Relaxed point defects in YBi7W2Te2O24 (P1)

Each is one defect in a periodic cell, named by the atoms that it adds and removes. Nearby atoms may have rearranged, and its site needn't be the most stable one. Unless it was free, the lattice is the bulk crystal's, which may come from another functional.

One O vacancy (Bi28O95Te8W8Y4), relaxed in r2SCAN+U:
143
Lattice="-10.7261 -0.0001 0.0169 16.0723 0.0131 10.6746 -10.7261 16.6285 0.0368" pbc="T T T"
Y -8.136 1.329 0.091
Y -2.732 1.345 0.083
O -4.832 2.294 0.132
W -5.293 4.09 0.056
W -10.659 4.152 0.093
Bi -13.329 7.059 0.069
Bi -16.149 15.434 0.127
Bi -10.801 15.429 0.109
O -10.285 2.335 0.179
O -13.752 10.639 0.193
O -8.354 10.64 0.159
Te -13.404 12.498 0.208
Te -8.044 12.5 0.2
O -11.191 5.932 0.381
O -18.504 14.344 0.381
O -13.12 14.339 0.358
O -5.885 5.79 0.499
O -7.043 3.308 1.06
O -1.704 3.512 1.195
O -12.157 8.333 1.429
O -9.454 8.308 1.401
O -4.089 8.318 1.433
O -14.999 12.7 1.367
O -9.643 12.67 1.358
O -4.003 0.031 1.472
O -6.705 0.091 1.462
O -1.346 0.093 1.461
O 1.341 0.051 1.478
O -6.815 8.225 1.485
O -4.341 4.242 1.802
O -9.712 4.369 1.761
O -12.292 12.159 1.803
O -6.925 12.178 1.799
Te -7.941 4.097 2.614
O -2.43 5.954 2.579
Bi -10.9 7.026 2.62
Bi -5.368 7.095 2.676
Bi -8.173 9.58 2.711
Bi -2.817 9.644 2.709
Bi -5.28 1.269 2.767
Bi 0.052 1.289 2.783
Te -2.682 4.103 2.758
Bi -13.342 15.429 2.816
Bi -7.992 15.447 2.795
W -10.742 12.504 2.878
W -5.382 12.522 2.866
O -5.027 10.641 3.048
O -11.086 14.304 3.007
O -5.709 14.327 2.997
O -10.412 10.618 3.06
O -2.931 2.309 3.239
O 2.356 2.37 3.153
O -1.079 4.071 3.921
O -6.292 3.735 3.998
O -9.163 12.813 4.006
O -3.791 12.83 4.004
O -4.058 0.021 4.143
O 1.305 0.029 4.12
O 4 0.13 4.138
O -9.374 8.299 4.093
O -6.705 8.288 4.103
O -4.03 8.326 4.083
O -1.357 8.298 4.084
O -1.352 0.085 4.158
O -3.767 4.58 4.424
O 1.516 4.675 4.478
O -11.84 12.19 4.496
O -6.466 12.22 4.486
Bi 0.075 9.672 5.227
Bi -5.324 9.682 5.271
Y 2.588 1.412 5.408
W 5.461 4.132 5.424
W 0.076 4.187 5.415
Y -2.729 1.376 5.473
O 0.428 2.363 5.474
Bi -2.602 7.066 5.46
Bi 2.732 7.087 5.497
O -8.358 10.639 5.506
O -3.025 10.65 5.537
Te -8.047 12.499 5.54
Te -2.686 12.51 5.538
Bi -10.786 15.46 5.475
Bi -5.439 15.468 5.45
O 5.96 2.362 5.721
O -5.798 5.889 5.734
O -7.795 14.347 5.686
O -2.394 14.351 5.682
O -0.468 5.944 5.838
O 3.653 3.506 6.538
O -1.747 3.511 6.55
O -4.068 8.342 6.747
O -4.277 12.723 6.704
O 1.082 12.659 6.69
O 6.715 0.03 6.822
O 1.349 0.094 6.808
O 4.008 0.135 6.776
O 9.382 0.101 6.8
O -1.396 8.324 6.788
O 1.311 8.334 6.759
O 3.974 8.33 6.775
O -6.929 12.185 7.137
O -1.57 12.184 7.144
O 1.014 4.296 7.165
O 6.411 4.452 7.183
O 2.981 5.951 7.948
Bi -0.118 7.001 7.966
Bi 5.267 7.022 7.966
Bi -2.819 9.653 8.027
Bi 5.435 1.297 8.104
Bi 10.788 1.29 8.133
Te 2.682 4.105 8.094
Te 8.044 4.113 8.095
O -2.335 5.962 8.064
Bi 2.549 9.633 8.074
Bi -2.639 15.431 8.136
Bi -7.994 15.458 8.124
W -5.389 12.526 8.214
W -0.022 12.533 8.207
O -0.333 14.332 8.317
O -5.024 10.647 8.379
O 0.312 10.637 8.426
O -5.735 14.325 8.359
O 2.386 2.313 8.553
O 7.729 2.32 8.558
O 9.683 3.949 9.215
O 4.266 3.993 9.263
O 1.563 12.835 9.345
O -1.341 8.303 9.45
O 4.029 8.31 9.418
O 6.718 8.349 9.408
O -3.812 12.842 9.361
O 3.989 0.084 9.491
O 9.357 0.09 9.489
O 1.356 8.374 9.456
O -4.075 16.614 9.493
O 1.296 16.626 9.484
O 1.543 4.598 9.749
O 6.918 4.576 9.765
O -1.115 12.247 9.83
O 4.236 12.193 9.811
Bi 0.047 9.72 10.566
Bi 5.42 9.685 10.59
Bi 8.084 7.103 10.682
